Relaxed structures: amorphous SiO2/HfO2 with an oxide layer of 50% P and 50% Sr

Each slab has the added oxide between SiO2 below and HfO2 above. Learned potentials melted, quenched and relaxed it. DFT then relaxed only its middle, for up to 12 steps.

A slab (Hf24O110P4Si24Sr4), relaxed in r2SCAN:
166
Lattice="10.5 0 0 0 10.5 0 0 0 30" pbc="T T F"
O 7.592 0.254 5.444
O 5.003 0.852 5.434
O 8.409 8.034 5.449
O 2.281 0.068 5.72
O 10.147 10.115 5.67
O 7.334 5.437 5.821
O 4.732 4.597 5.884
O 6.743 2.852 5.989
Si 8.635 9.6 5.971
Si 6.46 1.243 6.104
Si 3.574 0.929 6.232
O 3.147 2.494 6.187
O 2.041 4.934 6.157
O 9.927 5.965 6.254
Si 8.407 6.592 6.279
Si 6.264 4.363 6.439
Si 3.355 4.049 6.572
Si 0.918 10.482 6.618
Si 0.693 5.272 7.025
O 0.814 1.424 7.341
O 8.428 9.501 7.581
O 3.861 0.274 7.708
O 6.341 0.931 7.697
O 0.218 3.897 7.69
O 7.872 6.981 7.772
O 0.94 9.397 7.822
O 5.873 8.886 7.888
O 6.105 4.55 8.071
O 3.555 4.084 8.198
O 1.153 6.205 8.253
Si 7.405 8.448 8.276
Si 5.293 10.36 8.349
Si 0.314 2.493 8.431
O 9.287 2.164 8.824
Si 4.897 4.13 9.111
Si 1.043 9.378 9.42
O 1.249 2.39 9.788
Si 0.828 6.527 9.799
O 0.283 8.036 9.818
O 7.611 8.418 9.863
O 5.299 10.435 9.919
O 0.145 0.059 10.036
O 5.243 2.876 10.049
O 4.709 5.4 10.094
O 2.516 9.515 10.12
Si 8.567 1.927 10.304
O 7.541 0.743 10.508
O 10.123 5.792 10.667
O 2.183 6.417 10.684
Si 0.739 1.285 10.904
O 7.758 3.274 10.916
Si 5.96 0.253 11.397
Si 6.186 3.058 11.365
Si 7.296 8.136 11.401
O 9.832 1.937 11.461
O 6.285 6.897 11.543
Si 5.147 5.794 11.582
Si 2.933 9.924 11.68
O 1.819 0.69 11.963
Si 9.864 6.605 12.085
O 6.697 9.448 12.118
O 4.365 10.499 12.064
O 5.771 4.389 12.227
Si 2.287 6.949 12.241
O 8.603 7.578 12.182
O 6.076 1.729 12.255
O 3.964 6.377 12.501
O 0.666 7.437 12.467
O 2.778 8.531 12.532
O 9.759 5.431 13.28
O 1.961 5.629 13.388
Sr 8.765 3.081 13.469
Si 0.633 5.086 14.14
O 9.184 0.929 14.433
O 0.613 3.548 14.493
Sr 3.719 6.165 14.955
O 0.703 6.149 15.486
O 6.938 0.481 15.598
P 8.334 1.039 15.717
O 6.091 6.104 15.709
Sr 0.786 1.354 15.778
O 1.474 9.345 15.967
O 8.495 2.526 16.127
Sr 6.957 8.689 16.236
O 3.609 7.989 16.596
O 9.715 4.7 16.717
P 10.224 6.127 16.701
O 9.132 7.201 16.663
O 3.486 0.078 16.78
O 9.113 0.165 16.766
O 4.487 4.523 16.834
P 2.706 9.249 16.779
P 5.872 5.241 16.937
O 6.913 4.245 17.347
O 0.463 6.442 18.024
Hf 8.798 3.651 18.223
O 5.687 6.251 18.157
O 10.246 2.078 18.332
O 2.456 9.079 18.387
O 4.989 2.14 18.535
O 2.467 2.205 18.491
O 7.758 9.069 18.534
O 7.706 1.95 18.613
O 5.048 9.22 18.562
O 10.318 9.224 18.639
O 2.914 5.687 18.657
Hf 3.927 0.484 18.849
Hf 3.774 3.787 18.756
Hf 9.105 0.39 18.852
O 8.363 5.678 18.862
Hf 3.972 7.467 18.878
Hf 9.171 7.549 18.915
O 0.068 4.142 19.686
Hf 1.059 2.315 19.954
O 5.299 4.129 20.017
Hf 1.302 5.718 19.989
Hf 6.41 2.22 20.072
Hf 6.721 5.674 20.071
Hf 1.179 9.229 20.106
Hf 6.445 9.189 20.106
O 0.095 0.529 20.325
O 5.35 7.354 20.323
O 2.631 0.327 20.427
O 5.339 0.448 20.354
O 0.105 7.367 20.364
O 7.861 0.318 20.538
O 7.788 3.839 20.473
O 2.53 3.903 20.485
O 2.64 7.547 20.457
O 7.86 7.496 20.551
O 1.452 2.175 22.162
O 6.7 2.179 22.173
O 1.449 5.679 22.167
O 6.696 5.681 22.179
O 1.447 9.171 22.162
O 6.695 9.174 22.175
O 3.981 2.175 22.363
O 9.228 2.177 22.368
O 3.979 5.675 22.36
O 9.225 5.676 22.367
O 3.976 9.172 22.369
O 9.224 9.172 22.371
Hf 2.867 0.423 22.646
Hf 2.865 3.924 22.645
Hf 2.862 7.423 22.648
Hf 8.115 0.424 22.657
Hf 8.113 3.925 22.66
Hf 8.109 7.425 22.662
Hf 0.205 2.173 23.751
Hf 5.45 2.173 23.757
Hf 0.2 5.673 23.753
Hf 5.445 5.674 23.76
Hf 0.204 9.171 23.752
Hf 5.449 9.172 23.76
O 1.498 0.421 24.116
O 6.745 0.426 24.128
O 1.498 3.92 24.119
O 6.745 3.921 24.134
O 1.498 7.426 24.126
O 6.745 7.428 24.14
O 4.303 0.425 24.18
O 9.558 0.424 24.18
O 4.302 3.927 24.177
O 9.557 3.927 24.182
O 4.302 7.421 24.18
O 9.556 7.421 24.184

A slab (Hf24O110P4Si24Sr4), relaxed in r2SCAN:
166
Lattice="10.5 0 0 0 10.5 0 0 0 30" pbc="T T F"
O 1.678 7.81 5.348
O 2.26 10.498 5.581
O 1.025 2.388 5.79
O 1.518 5.007 5.846
O 9.948 6.637 5.813
O 4.038 8.484 6
O 7.526 5.428 6.119
Si 1.042 6.544 6.129
Si 2.509 8.99 6.106
O 3.497 2.172 6.446
Si 2.102 1.363 6.456
O 5.747 3.474 6.52
O 9.637 4.157 6.539
O 5.216 6.1 6.481
O 5.687 0.768 6.606
Si 0.705 3.779 6.565
Si 9.001 5.64 6.667
Si 6.244 4.941 6.966
Si 4.938 7.596 7.008
Si 4.978 2.168 7.06
O 6.199 8.6 7.28
O 1.365 6.654 7.728
O 2.074 9.091 7.658
Si 6.011 10.142 7.747
O 1.629 1.094 8.004
O 0.963 3.523 8.167
O 8.922 6.267 8.159
O 7.383 0.137 8.415
O 4.189 7.248 8.376
O 9.574 1.588 8.464
O 6.573 4.87 8.573
O 4.911 2.234 8.703
Si 1.471 7.997 8.654
Si 0.591 2.062 8.808
O 4.709 10.22 8.773
O 10.448 8.305 9.081
Si 8.236 1.189 9.283
Si 9.489 7.047 9.442
O 7.475 2.571 9.454
Si 4.611 1.033 9.731
Si 6.992 4.018 9.892
Si 3.813 7.136 9.964
O 2.327 7.794 9.995
O 3.766 5.555 10.321
O 10.34 5.958 10.326
O 0.674 2.076 10.428
O 8.293 7.651 10.38
O 8.567 0.463 10.663
O 3.352 1.473 10.661
O 5.79 0.724 10.796
O 5.717 3.822 10.838
O 8.162 4.661 10.806
O 4.703 7.868 11.094
Si 4.616 4.817 11.495
Si 9.539 5.172 11.497
Si 0.39 2.362 12.004
Si 8.347 7.787 12.006
Si 3.334 2.191 12.131
O 10.37 3.916 12.111
Si 8.654 0.284 12.246
O 3.597 3.783 12.231
Si 5.62 0.353 12.362
O 5.367 5.822 12.477
O 9.11 6.398 12.534
O 9.025 9.207 12.492
O 9.805 1.346 12.686
Si 5.198 7.625 12.701
O 6.906 7.712 12.705
O 1.827 2.052 12.772
O 5.079 9.528 12.931
O 7.164 0.62 12.954
O 4.575 1.492 12.972
O 4.446 7.445 14.103
Sr 7.356 5.963 14.435
O 9.405 4.741 14.665
O 1.483 4.674 14.999
Sr 6.18 0.851 15.479
O 8.435 1.93 15.47
O 8.458 7.771 15.46
P 0.08 4.643 15.558
Sr 2.421 2.185 15.695
O 5.08 3.072 15.677
Sr 2.72 6.961 15.693
O 0.237 0.751 16.094
O 0.062 3.142 16.241
O 3.914 0.351 16.277
P 9.643 1.807 16.324
O 6.769 4.792 16.597
P 5.365 4.15 16.67
O 4.255 5.216 16.689
P 8.671 8.555 16.712
O 7.844 9.907 16.658
O 0.003 5.575 16.78
O 10.16 8.809 17.063
O 9.284 1.571 17.826
O 8.045 7.902 17.987
O 2.089 1.355 18.086
Hf 3.849 0.063 18.173
O 5.789 1.118 18.167
O 5.348 3.689 18.186
O 2.339 6.56 18.176
O 2.177 9.28 18.226
O 5.414 9.084 18.339
Hf 0.452 10.452 18.265
O 9.117 3.938 18.448
O 2.05 4.043 18.529
Hf 7.203 10.191 18.64
Hf 7.424 5.095 18.691
Hf 0.307 5.184 18.765
Hf 3.766 5.284 18.861
O 5.741 6.191 18.921
O 9.13 9.97 19.115
O 8.684 6.158 19.609
Hf 9.167 2.441 19.841
Hf 2.107 2.48 19.84
Hf 2.149 7.936 19.794
O 0.365 1.363 19.909
O 3.864 1.359 19.895
Hf 5.609 2.359 19.864
O 0.459 6.764 19.939
Hf 9.253 8.066 19.898
O 7.419 1.321 20.023
Hf 5.386 7.885 19.956
O 7.177 3.86 20.263
O 3.713 6.638 20.308
O 7.225 8.863 20.346
O 0.533 9.176 20.305
O 3.9 3.844 20.35
O 0.301 3.857 20.381
O 3.817 9.161 20.36
O 2.09 2.698 22.018
O 5.592 2.698 22.02
O 9.092 2.7 22.021
O 2.092 7.948 22.007
O 5.589 7.95 22.008
O 9.092 7.953 22.006
O 2.092 5.222 22.213
O 5.592 5.223 22.211
O 9.092 5.225 22.201
O 2.091 10.474 22.202
O 5.591 10.475 22.205
O 9.091 10.479 22.203
Hf 0.34 4.108 22.502
Hf 3.841 4.108 22.503
Hf 7.342 4.107 22.503
Hf 0.34 9.36 22.489
Hf 3.84 9.358 22.488
Hf 7.341 9.361 22.488
Hf 2.091 1.44 23.598
Hf 5.591 1.44 23.6
Hf 9.091 1.441 23.601
Hf 2.092 6.697 23.594
Hf 5.592 6.697 23.594
Hf 9.092 6.695 23.588
O 0.341 0.291 24.02
O 3.839 0.292 24.018
O 7.341 0.291 24.022
O 0.342 2.734 23.974
O 3.84 2.733 23.972
O 7.34 2.733 23.976
O 0.337 5.546 24.023
O 3.842 5.547 24.026
O 7.345 5.547 24.023
O 0.34 7.986 23.96
O 3.839 7.987 23.961
O 7.338 7.986 23.957

A slab (Hf24O110P4Si24Sr4), relaxed in r2SCAN:
166
Lattice="10.5 0 0 0 10.5 0 0 0 30" pbc="T T F"
O 0.426 2.668 5.304
O 3.056 2.138 5.426
O 5.72 2.302 5.369
O 8.345 2.953 5.457
O 6.562 4.777 5.935
Si 6.883 3.196 6.064
Si 4.426 1.811 6.217
Si 9.728 3.36 6.165
Si 1.737 2.535 6.26
O 10.031 4.957 6.29
O 4.343 6.039 6.259
O 3.531 8.483 6.337
O 1.696 6.511 6.438
O 4.562 0.267 6.594
Si 3.181 6.99 6.839
O 1.871 3.975 7.028
Si 5.746 5.693 6.984
Si 0.891 5.282 7.13
O 1.403 1.349 7.336
O 6.633 6.939 7.472
Si 4.098 9.515 7.46
O 4.299 2.592 7.64
O 6.863 2.815 7.659
O 9.836 2.84 7.719
O 9.449 0.381 8.194
Si 0.095 1.511 8.292
O 5.412 4.876 8.345
O 5.341 8.984 8.349
Si 5.512 3.273 8.459
O 3.284 7.019 8.474
O 7.892 8.933 8.521
O 2.936 9.624 8.612
O 0.522 5.616 8.668
Si 6.588 8.017 8.676
Si 8.622 10.105 9.3
Si 2.802 8.226 9.495
O 0.729 1.517 9.797
O 7.59 0.629 10.034
O 5.519 2.784 9.974
O 1.367 7.696 10.011
O 6.334 7.272 10.053
Si 0.476 6.335 10.155
O 9.593 9.525 10.426
O 3.686 8.48 10.826
O 9.607 6.844 10.855
O 1.006 5.142 11.196
O 6.479 4.894 11.25
Si 0.908 1.621 11.409
Si 5.972 3.389 11.392
Si 6.25 6.471 11.425
Si 7.33 0.902 11.595
O 10.317 2.755 11.787
O 5.872 0.279 11.952
O 2.369 2.1 11.975
O 7.214 2.484 11.954
Si 9.763 9.744 12.008
O 0.569 0.212 12.171
Si 0.058 4.298 12.238
O 4.875 6.662 12.238
O 9.085 5 12.314
O 7.405 7.127 12.344
Si 3.754 7.864 12.335
O 4.72 3.274 12.379
O 8.468 0.174 12.491
Si 9.042 6.747 12.517
O 9.667 8.366 12.822
O 2.446 7.362 12.991
Si 3.474 2.521 13.096
O 4.548 8.985 13.297
Si 5.114 10.463 13.32
O 4.093 1.114 13.769
O 0.504 4.251 13.775
O 8.924 6.52 14.218
O 3.12 3.392 14.373
Sr 2.145 5.733 14.546
O 6.324 10.429 14.501
Sr 8.728 4.165 14.607
Sr 7.376 8.077 14.742
O 6.937 2.292 15.303
P 6.933 0.834 15.64
O 8.294 0.192 15.956
O 5.242 7.323 16.004
O 1.767 7.558 16.165
Sr 4.324 2.72 16.285
O 10.487 1.859 16.591
O 3.615 5.395 16.718
O 5.983 0.586 16.838
O 10.158 4.364 16.895
P 4.926 6.194 16.899
O 10.407 9.094 16.932
O 2.287 10.02 16.892
O 6.122 5.203 17.042
P 1.42 8.74 16.959
P 0.539 3.133 17.227
O 2.035 3.435 17.241
Hf 9.562 0.284 17.644
O 4.676 6.553 18.463
O 1.683 8.422 18.525
O 4.202 1.275 18.58
O 7.703 9.144 18.554
O 8.07 1.133 18.664
Hf 6.176 0.015 18.823
O 0.206 3.042 18.776
O 7.857 3.773 18.765
O 4.519 9.237 18.812
O 0.71 0.495 18.944
O 4.558 3.963 18.863
Hf 9.589 4.876 18.934
Hf 2.854 5.119 18.897
Hf 2.743 10.362 18.946
O 8.247 6.324 19.065
Hf 6.361 5.101 19.168
O 0.838 5.897 19.192
Hf 4.331 2.474 20.247
Hf 7.876 7.997 20.156
O 6.124 1.372 20.339
Hf 7.942 2.388 20.315
O 2.992 6.505 20.344
Hf 1.16 7.63 20.295
Hf 4.559 7.858 20.261
Hf 0.778 2.007 20.447
O 2.578 3.808 20.489
O 6.201 6.666 20.472
O 2.667 1.212 20.568
O 9.807 8.453 20.56
O 2.67 9.057 20.72
O 6.221 9.206 20.725
O 6.225 3.861 20.787
O 9.61 3.993 20.76
O 9.543 1.294 20.892
O 0.938 2.723 22.402
O 4.44 2.723 22.398
O 7.948 2.721 22.402
O 0.937 7.974 22.391
O 4.439 7.975 22.392
O 7.943 7.97 22.394
O 0.937 0.001 22.585
O 4.442 0.001 22.588
O 0.936 5.248 22.593
O 4.437 5.247 22.595
O 7.94 5.247 22.594
O 7.941 10.498 22.583
Hf 2.685 4.133 22.884
Hf 6.188 4.135 22.886
Hf 9.688 4.13 22.889
Hf 2.688 9.387 22.872
Hf 6.19 9.384 22.875
Hf 9.689 9.38 22.871
Hf 0.938 1.466 23.981
Hf 4.441 1.47 23.98
Hf 7.941 1.463 23.981
Hf 0.937 6.722 23.977
Hf 4.436 6.723 23.978
Hf 7.939 6.72 23.98
O 2.685 8.014 24.344
O 6.185 8.015 24.35
O 9.688 8.013 24.35
O 2.688 0.319 24.4
O 6.193 0.319 24.404
O 9.687 0.314 24.401
O 2.69 2.76 24.355
O 6.188 2.761 24.355
O 9.689 2.758 24.363
O 2.685 5.573 24.408
O 6.188 5.575 24.407
O 9.686 5.571 24.411

A slab (Hf24O110P4Si24Sr4), relaxed in r2SCAN:
166
Lattice="10.5 0 0 0 10.5 0 0 0 30" pbc="T T F"
O 8.34 2.939 5.273
O 9.342 5.638 5.512
O 2.795 9.296 5.703
O 0.24 7.899 5.836
O 4.373 0.968 5.861
O 0.444 3.66 5.871
Si 9.357 4.074 5.959
O 2.63 5.498 5.977
O 7.881 7.636 6.233
O 5.598 9.187 6.283
O 5.832 3.13 6.401
Si 9.432 7.019 6.38
Si 4.148 9.952 6.408
O 2.979 3.093 6.478
Si 1.805 4.212 6.603
O 5.072 6.774 6.57
Si 1.552 8.604 6.576
Si 4.413 2.364 6.709
Si 7.42 2.819 6.681
Si 6.339 7.835 6.847
Si 3.541 6.37 7.025
O 8.438 3.956 7.357
O 2.469 7.542 7.44
O 0.802 9.751 7.439
O 7.462 1.465 7.614
O 9.897 6.681 7.92
O 3.784 10.035 8.001
O 1.189 4.68 8.059
O 4.423 2.023 8.297
O 3.766 5.393 8.3
O 6.7 7.83 8.425
Si 0.62 0.262 8.678
O 9.77 1.144 8.665
O 1.883 1.278 8.679
Si 3.447 0.871 8.862
Si 0.252 5.694 8.92
Si 8.202 1.289 9.069
O 7.404 10.455 9.546
O 9.825 4.732 9.827
Si 4.369 5.469 9.841
O 5.986 5.708 9.815
Si 6.833 7.098 9.855
O 1.014 6.684 10.01
O 0.445 9.878 10.018
O 7.956 2.419 10.191
O 3.772 0.377 10.329
O 8.317 6.732 10.383
O 3.906 6.875 10.562
O 4.036 4.1 10.704
O 6.368 8.291 10.861
Si 7.104 9.741 10.97
Si 9.084 5.472 11.063
O 8.595 9.583 11.531
Si 10.2 9.808 11.461
Si 0.838 7.026 11.614
Si 7.643 2.974 11.689
O 6.025 0.13 11.805
Si 4.4 0.192 11.786
O 8.085 4.516 11.822
O 6.07 3.046 11.978
Si 4.494 3.228 12.058
O 10.24 5.937 12.115
Si 3.73 7.516 12.052
O 0.328 8.471 12.073
O 3.86 9.158 12.243
O 0.018 0.667 12.259
O 3.961 1.693 12.391
O 2.238 6.976 12.435
O 8.442 2.175 12.804
O 4.682 6.674 13.109
O 3.971 4.205 13.281
Si 9.501 1.134 13.479
P 4.393 5.497 14.158
O 8.829 10.446 14.204
O 10.452 2.058 14.499
O 5.629 5.183 14.915
O 3.158 5.852 14.949
O 0.267 6.588 14.948
Sr 1.196 4.326 15.052
O 5.853 9.779 15.378
O 1.164 10.475 15.358
Sr 1.956 8.284 15.545
O 8.284 6.885 15.635
P 0.639 1.312 15.803
P 9.723 6.671 16.06
Sr 8.16 9.489 16.124
O 1.658 2.324 16.236
P 5.102 9.887 16.66
O 9.958 1.174 16.803
Sr 7.157 5.03 16.805
O 9.819 5.272 16.794
O 4.014 8.763 16.808
O 4.586 0.822 16.918
O 10.13 7.948 16.889
O 6.004 9.522 17.919
O 5.724 3.281 18.528
O 8.421 3.256 18.584
O 5.776 6.426 18.552
O 0.434 3.096 18.743
O 3.217 3.209 18.733
O 3.263 6.524 18.701
O 8.481 6.555 18.733
O 0.61 10.019 18.697
O 8.573 10.017 18.664
Hf 4.406 1.542 18.84
O 0.531 6.558 18.82
Hf 9.918 1.289 18.909
Hf 4.495 8.204 18.906
Hf 9.866 4.843 19.049
O 3.546 10.105 18.996
Hf 9.94 8.299 19.056
Hf 4.526 4.851 19.162
O 6.058 1.203 19.981
Hf 7.176 3.08 20.118
Hf 7.158 6.58 20.209
Hf 7.259 10.048 20.175
Hf 1.848 3.075 20.259
Hf 1.919 6.572 20.28
O 6.046 8.385 20.255
Hf 1.976 10.078 20.253
O 0.793 1.294 20.442
O 6.025 4.823 20.528
O 8.548 1.357 20.579
O 0.779 4.817 20.558
O 0.824 8.342 20.552
O 3.316 1.453 20.666
O 8.554 4.816 20.667
O 3.299 4.852 20.741
O 3.345 8.229 20.666
O 8.577 8.328 20.669
O 7.416 3.084 22.34
O 7.417 6.584 22.34
O 7.416 10.085 22.341
O 2.165 3.085 22.35
O 2.166 6.583 22.352
O 2.165 10.086 22.351
O 4.691 3.08 22.546
O 9.943 3.081 22.541
O 4.691 6.579 22.544
O 9.944 6.582 22.539
O 4.691 10.08 22.546
O 9.942 10.08 22.542
Hf 3.578 1.331 22.838
Hf 8.83 1.33 22.826
Hf 3.578 4.83 22.837
Hf 8.83 4.831 22.825
Hf 3.579 8.33 22.836
Hf 8.83 8.33 22.825
Hf 0.913 3.08 23.933
Hf 6.167 3.079 23.927
Hf 0.912 6.58 23.933
Hf 6.167 6.579 23.927
Hf 0.913 10.079 23.933
Hf 6.167 10.079 23.928
O 2.207 1.333 24.31
O 7.46 1.333 24.298
O 2.207 4.83 24.309
O 7.46 4.832 24.296
O 2.208 8.332 24.307
O 7.459 8.332 24.295
O 5.02 1.329 24.359
O 10.266 1.33 24.353
O 5.02 4.83 24.358
O 10.266 4.831 24.355
O 5.019 8.329 24.358
O 10.265 8.329 24.355

A slab (Hf24O110P4Si24Sr4), relaxed in r2SCAN:
166
Lattice="10.5 0 0 0 10.5 0 0 0 30" pbc="T T F"
O 6.88 1.986 5.487
O 9.453 3.037 5.477
O 0.9 5.006 5.58
O 8.8 5.603 5.701
O 7.811 8.13 5.722
O 8.746 0.333 5.86
O 3.539 5.602 5.878
O 6.226 5.941 5.98
O 4.389 0.881 6.139
Si 8.409 1.913 6.063
Si 9.922 4.499 6.097
O 1.839 7.519 6.091
O 4.967 3.49 6.186
Si 2.026 5.938 6.344
Si 7.684 6.596 6.323
Si 5.539 1.998 6.41
O 10.185 8.838 6.409
O 2.057 10.131 6.391
Si 4.941 5.082 6.497
Si 8.664 9.329 6.47
Si 1.22 8.806 6.834
Si 3.386 0.126 7.181
O 8.416 2.32 7.634
O 10.035 4.465 7.726
O 1.813 5.718 7.945
O 7.998 6.759 7.938
O 3.985 9.291 7.867
O 5.978 1.661 7.956
O 8.048 9.364 7.99
O 4.933 5.23 8.1
O 3.024 1.074 8.424
O 1.68 3.224 8.523
O 1.264 8.725 8.455
Si 0.859 4.606 8.64
O 5.887 7.891 8.649
Si 7.259 2.281 8.749
Si 7.469 8.053 8.79
Si 4.512 8.521 9.168
Si 2.788 2.372 9.311
O 6.751 3.699 9.373
Si 5.252 4.334 9.379
O 4.167 3.172 9.512
O 10.116 10.441 9.579
O 3.663 7.33 9.903
Si 0.702 9.252 9.854
O 7.877 1.461 9.98
O 0.457 4.876 10.183
O 4.835 9.601 10.317
O 7.788 8.176 10.351
Si 9.191 0.772 10.624
O 5.176 5.264 10.701
O 0.057 8.013 10.669
O 2.227 2.076 10.769
O 1.888 9.839 10.772
Si 3.962 6.285 11.101
O 10.097 1.919 11.312
O 2.653 5.427 11.414
Si 1.108 5.031 11.671
Si 7.845 8.872 11.83
O 8.645 10.284 11.757
O 5.33 1.144 11.931
Si 1.098 2.101 11.911
Si 5.049 10.105 11.861
Si 10.451 7.734 12.284
O 6.359 9.174 12.402
Si 2.07 9.896 12.402
O 1.096 3.625 12.51
O 0.347 6.172 12.514
O 4.47 6.986 12.477
Sr 6.268 3.095 12.647
O 8.874 7.92 12.679
O 3.647 9.699 12.685
O 1.496 0.869 12.89
O 1.065 8.723 12.969
O 4.802 4.843 13.757
P 4.679 6.347 13.912
O 7.06 1.63 14.46
O 7.778 4.021 14.564
O 5.86 7.067 14.591
O 3.475 6.717 14.81
O 9.305 9.118 15.306
P 7.639 2.726 15.354
O 3.691 1.599 15.622
Sr 3.362 3.953 15.829
O 8.991 2.217 15.936
Sr 7.312 10.14 15.939
O 9.966 6.808 16.092
O 4.301 9.691 16.051
Sr 7.712 5.853 16.305
P 10.105 8.292 16.282
Hf 4.63 7.658 16.384
O 6.657 2.971 16.54
O 1.058 8.837 16.456
P 3.83 0.537 16.654
O 5.011 5.671 16.824
O 6.414 8.109 17.217
O 1.385 3.504 17.334
O 2.584 0.346 17.559
Hf 10.13 2.739 17.591
O 4.869 0.893 17.785
O 9 4.342 17.761
O 9.545 8.671 17.764
O 7.442 0.611 18.142
O 10.25 0.812 18.301
O 3.852 3.524 18.253
O 3.998 7.649 18.257
Hf 1.03 9.67 18.363
Hf 6.388 2.308 18.526
Hf 4.766 5.185 18.708
O 6.545 4.314 18.99
O 1.105 7.684 19.026
O 7.896 6.555 19.175
Hf 1.986 3.74 19.305
Hf 6.328 8.047 19.272
O 10.488 3.247 19.611
O 2.82 5.564 19.628
Hf 9.545 7.662 19.646
Hf 8.734 0.433 19.655
Hf 3.799 0.683 19.71
O 8.08 2.42 19.741
Hf 8.603 4.506 19.692
O 2.499 9.599 19.83
Hf 2.913 7.593 19.923
O 7.881 9.093 19.898
O 2.401 2.01 20.015
O 5.274 2.055 20.164
O 10.176 5.843 20.235
O 5.313 6.472 20.182
O 5.136 9.448 20.155
O 10.332 9.576 20.177
O 3.912 0.704 21.816
O 9.161 0.701 21.812
O 3.911 4.201 21.816
O 9.16 4.197 21.808
O 3.911 7.702 21.815
O 9.159 7.7 21.808
O 1.192 0.7 22.007
O 6.441 0.706 22.01
O 1.191 4.203 22.003
O 6.44 4.204 22.01
O 1.19 7.701 22.008
O 6.44 7.705 22.015
Hf 0.076 2.451 22.289
Hf 5.325 2.454 22.299
Hf 0.078 5.95 22.29
Hf 5.328 5.954 22.3
Hf 0.078 9.451 22.292
Hf 5.329 9.455 22.298
Hf 2.664 0.701 23.399
Hf 7.915 0.703 23.399
Hf 2.662 4.201 23.399
Hf 7.916 4.201 23.397
Hf 2.664 7.7 23.4
Hf 7.918 7.702 23.4
O 1.519 2.454 23.815
O 3.961 2.451 23.776
O 6.77 2.455 23.824
O 9.213 2.452 23.768
O 9.214 5.949 23.765
O 1.519 5.951 23.82
O 3.962 5.953 23.774
O 6.772 5.952 23.826
O 9.214 9.447 23.768
O 1.52 9.452 23.822
O 3.962 9.451 23.771
O 6.772 9.457 23.825
